Relaxed structures: Cmcm CrB(010) on R-3m CuAlO2(01-12)

2 cells of CrB(010) on 1 of CuAlO2(01-12), with [001] along [2-1-10]; the film is strained by +1.2% and −2.2% in the plane and +0.3% along its normal. The learned potential PET-MAD placed the film on the substrate, for up to three pairs of terminations. DFT then relaxed up to 6 Å on each side of the interface, with the rest of the substrate held and the rest of the film rigid, and the same atoms of each slab alone.

The interface (8 Al, 12 B, 12 Cr, 8 Cu and 16 O atoms), relaxed in r2SCAN+rVV10:
56
Lattice="2.8343 0 0 0 5.8806 0 0 0 43.2" pbc="T T F"
O 1.416 2.818 7.105
Cu 1.417 1.032 7.593
Al 2.834 3.791 7.67
O 1.416 5.087 8.014
O 2.833 3.541 9.503
Al 1.416 4.711 9.944
Cu 0.001 1.752 9.974
O 2.834 5.853 10.452
O 1.417 4.255 11.8
Cu 1.417 2.466 12.31
Al 0 5.406 12.31
O 1.417 0.677 12.828
O 0 4.937 14.149
Al 1.417 0.208 14.668
Cu 0 3.148 14.668
O 0 1.36 15.186
O 1.417 5.62 16.507
Al 0 0.891 17.025
Cu 1.417 3.832 17.025
O 1.417 2.043 17.544
O 0 0.422 18.865
Al 1.417 1.574 19.383
Cu 0 4.515 19.383
O 0 2.727 19.891
O 1.418 1.124 21.248
Al 0.001 2.292 21.732
Cu 1.418 5.211 21.721
O 1.419 3.412 22.215
O 0.001 1.92 23.716
Cu 0 0.131 24.01
Al 1.418 3.118 24.103
O 0.001 4.241 24.341
Cr 0.002 1.466 26.272
Cr 0.002 4.417 26.315
B 1.419 0.003 26.742
B 1.419 2.938 26.698
B 0.002 0.012 27.808
B 0.002 2.938 27.79
Cr 1.419 1.48 28.457
Cr 1.419 4.411 28.462
Cr 0.002 0.007 30.07
Cr 0.002 2.943 30.066
B 1.419 1.475 30.699
B 1.419 4.416 30.699
B 0.002 1.475 31.724
B 0.002 4.416 31.724
Cr 1.42 0.006 32.34
Cr 1.42 2.946 32.34
Cr 0.003 1.478 33.952
Cr 0.003 4.418 33.952
B 1.419 0.005 34.598
B 1.419 2.946 34.598
B 0.003 0.003 35.693
B 0.003 2.943 35.693
Cr 1.418 1.474 36.114
Cr 1.418 4.414 36.114

The slab of R-3m CuAlO2(01-12) alone (8 Al, 8 Cu and 16 O atoms), relaxed in r2SCAN+rVV10:
32
Lattice="2.8343 0 0 0 5.8806 0 0 0 30.72" pbc="T T F"
O 1.416 2.818 6.617
Cu 1.417 1.032 7.105
Al 2.834 3.791 7.182
O 1.416 5.087 7.526
O 2.833 3.541 9.015
Cu 0.001 1.752 9.486
Al 1.416 4.711 9.456
O 2.834 5.853 9.964
O 1.417 4.255 11.312
Cu 1.417 2.466 11.822
Al 0 5.406 11.822
O 1.417 0.677 12.34
O 0 4.937 13.661
Al 1.417 0.208 14.18
Cu 0 3.148 14.18
O 0 1.36 14.698
O 1.417 5.62 16.019
Al 0 0.891 16.537
Cu 1.417 3.832 16.537
O 1.417 2.043 17.055
O 0 0.422 18.377
Al 1.417 1.574 18.895
Cu 0 4.515 18.895
O 0 2.725 19.409
O 1.417 1.122 20.754
Cu 1.417 5.22 21.225
Al 0 2.262 21.262
O 1.417 3.432 21.706
O 2.833 1.881 23.187
Al 1.416 3.181 23.529
Cu 2.834 0.051 23.593
O 2.833 4.15 24.099

The strained slab of Cmcm CrB(010) alone (12 B and 12 Cr atoms), relaxed in r2SCAN+rVV10:
24
Lattice="2.8343 0 0 0 5.8806 0 0 0 23.04" pbc="T T F"
Cr 0.005 1.488 6.618
Cr 0.005 4.427 6.618
B 1.422 0.018 7.005
B 1.422 2.958 7.008
B 0.005 0.017 8.102
B 0.005 2.958 8.103
Cr 1.422 1.487 8.774
Cr 1.422 4.428 8.774
Cr 0.004 0.017 10.375
Cr 0.005 2.958 10.375
B 1.422 1.488 11.01
B 1.422 4.428 11.01
B 0.004 1.488 12.034
B 0.004 4.428 12.034
Cr 1.423 0.018 12.65
Cr 1.423 2.958 12.65
Cr 0.005 1.49 14.263
Cr 0.005 4.43 14.263
B 1.422 0.017 14.909
B 1.422 2.958 14.909
B 0.005 0.015 16.004
B 0.005 2.955 16.004
Cr 1.42 1.486 16.424
Cr 1.42 4.426 16.424

The interface (8 Al, 12 B, 12 Cr, 8 Cu and 16 O atoms), relaxed in r2SCAN+rVV10:
56
Lattice="2.8343 0 0 0 5.8806 0 0 0 43.2" pbc="T T F"
O 1.416 2.818 6.839
Cu 1.417 1.032 7.328
Al 2.834 3.791 7.404
O 1.416 5.087 7.749
O 2.833 3.541 9.237
Cu 0.001 1.752 9.709
Al 1.416 4.711 9.679
O 2.834 5.853 10.187
O 1.417 4.255 11.535
Cu 1.417 2.466 12.045
Al 0 5.406 12.045
O 1.417 0.677 12.563
O 0 4.937 13.884
Al 1.417 0.208 14.402
Cu 0 3.148 14.402
O 0 1.36 14.92
O 1.417 5.62 16.242
Al 0 0.891 16.76
Cu 1.417 3.832 16.76
O 1.417 2.043 17.278
O 0 0.422 18.599
Al 1.417 1.574 19.117
Cu 0 4.515 19.117
O 0 2.723 19.628
O 1.417 1.122 20.983
Cu 1.417 5.207 21.375
Al 0 2.272 21.484
O 1.417 3.45 21.923
O 2.833 1.941 23.384
Al 1.416 3.184 23.767
O 2.833 4.28 24.189
Cu 2.833 0.323 24.436
B 1.416 0.142 26.057
B 1.416 3.001 26.19
Cr 2.833 4.477 26.333
Cr 2.833 1.588 26.559
Cr 1.416 0.092 28.17
Cr 1.416 3.083 28.21
B 2.833 1.584 28.779
B 2.833 4.53 28.772
B 1.416 1.583 29.812
B 1.416 4.533 29.82
Cr 2.833 0.121 30.441
Cr 2.833 3.056 30.449
Cr 1.416 1.588 32.069
Cr 1.416 4.529 32.069
B 2.833 0.118 32.683
B 2.833 3.058 32.683
B 1.416 0.117 33.747
B 1.416 3.057 33.747
Cr 2.833 1.586 34.295
Cr 2.833 4.527 34.295
Cr 1.419 0.118 36.022
Cr 1.419 3.059 36.022
B 0.002 1.588 36.379
B 0.002 4.529 36.379

The strained slab of Cmcm CrB(010) alone (12 B and 12 Cr atoms), relaxed in r2SCAN+rVV10:
24
Lattice="2.8343 0 0 0 5.8806 0 0 0 24" pbc="T T F"
B 1.416 0.121 6.818
B 1.416 3.061 6.818
Cr 2.833 1.591 7.243
Cr 2.834 4.531 7.243
Cr 1.416 0.12 8.933
Cr 1.416 3.061 8.933
B 2.833 1.591 9.521
B 2.833 4.531 9.521
B 1.416 1.591 10.561
B 1.416 4.531 10.561
Cr 2.833 0.12 11.182
Cr 2.833 3.061 11.182
Cr 1.416 1.591 12.813
Cr 1.416 4.531 12.813
B 2.833 0.12 13.427
B 2.833 3.06 13.427
B 1.416 0.119 14.491
B 1.416 3.059 14.491
Cr 2.833 1.589 15.039
Cr 2.833 4.529 15.039
Cr 1.419 0.121 16.766
Cr 1.419 3.061 16.766
B 0.002 1.591 17.123
B 0.002 4.531 17.123
